Relaxed structures: In0.625Ga0.375As0.1875P0.8125/In0.25Al0.75As0.875P0.125 on InP(001)

Each layer is strained to the substrate's lattice, and an alloy is one quasirandom cell.

A superlattice of the two layers (Al18As25Ga7In23P23), relaxed in r2SCAN:
96
Lattice="8.3226 0 0 0 8.3226 0 0 0 33.6262" pbc="T T T"
In 4.157 0.003 0.678
In 8.318 0.041 0.722
In 0.042 4.12 0.689
In 4.114 4.161 0.686
P 6.237 4.171 2.064
P 2.081 4.062 2.208
P 6.225 8.314 2.172
As 2.089 0.11 2.295
In 6.223 2.136 3.569
Ga 2.089 2.18 3.639
In 6.24 6.187 3.596
In 2.076 6.164 3.656
P 0.088 2.204 4.94
P 4.064 2.202 4.979
P 4.176 6.124 5.093
P 8.301 6.127 5.09
In 8.318 0.052 6.333
In 4.16 0.035 6.36
Ga 0.016 4.113 6.375
Ga 4.136 4.126 6.398
P 6.247 4.043 7.621
P 2.066 4.146 7.72
P 6.25 0.117 7.782
As 2.065 8.32 7.891
Ga 6.245 2.127 9.047
In 6.282 6.196 9.036
Ga 2.074 2.158 9.104
Ga 2.029 6.147 9.092
P 4.175 2.115 10.323
P 8.307 2.12 10.336
As 4.065 6.214 10.447
P 0.093 6.202 10.453
In 0.003 0.04 11.824
In 4.165 0.086 11.869
In 0.025 4.117 11.915
In 4.145 4.077 11.926
P 6.259 0.01 13.318
P 6.243 4.152 13.332
As 2.068 0.119 13.434
P 2.089 4.04 13.417
Ga 2.08 2.144 14.832
In 6.249 2.088 14.8
In 2.095 6.186 14.806
In 6.231 6.236 14.777
P 4.058 2.091 16.188
P 0.109 2.187 16.174
P 8.318 6.138 16.244
P 4.17 6.241 16.294
In 0.053 0.018 17.548
Al 4.123 0.033 17.464
Al 0.034 4.144 17.541
Al 4.142 4.135 17.485
As 6.219 4.05 18.819
As 6.115 0.112 18.867
As 2.122 4.172 18.92
As 2.227 8.314 19.007
Al 2.141 2.099 20.291
Al 6.18 2.086 20.296
Al 2.184 6.224 20.332
In 6.138 6.237 20.289
As 0.003 2.068 21.524
As 0.092 6.253 21.593
As 4.153 2.084 21.746
P 4.062 6.245 21.813
In 0.05 0.015 23.139
In 0.013 4.146 23.103
Al 4.142 4.197 23.071
Al 4.102 8.291 23.12
As 2.2 4.158 24.547
As 6.122 4.169 24.52
As 6.135 8.316 24.542
P 2.189 0 24.564
Al 2.139 2.045 25.832
Al 2.136 6.274 25.845
Al 6.185 2.092 25.865
Al 6.195 6.231 25.878
As 0.019 2.166 27.103
As 0.013 6.153 27.122
As 4.142 2.072 27.269
As 4.156 6.249 27.288
In 0.021 0.002 28.595
Al 4.151 0.009 28.635
Al 4.139 4.15 28.618
Al 0.035 4.155 28.567
As 6.256 4.081 29.901
As 6.155 0.076 30.021
As 2.079 4.172 30.01
As 2.179 8.309 30.092
Al 2.094 2.091 31.379
Al 6.232 2.108 31.368
Al 2.137 6.23 31.435
In 6.192 6.208 31.452
As 4.166 2.098 32.714
As 8.32 2.073 32.689
As 0.115 6.249 32.821
P 4.044 6.23 32.843
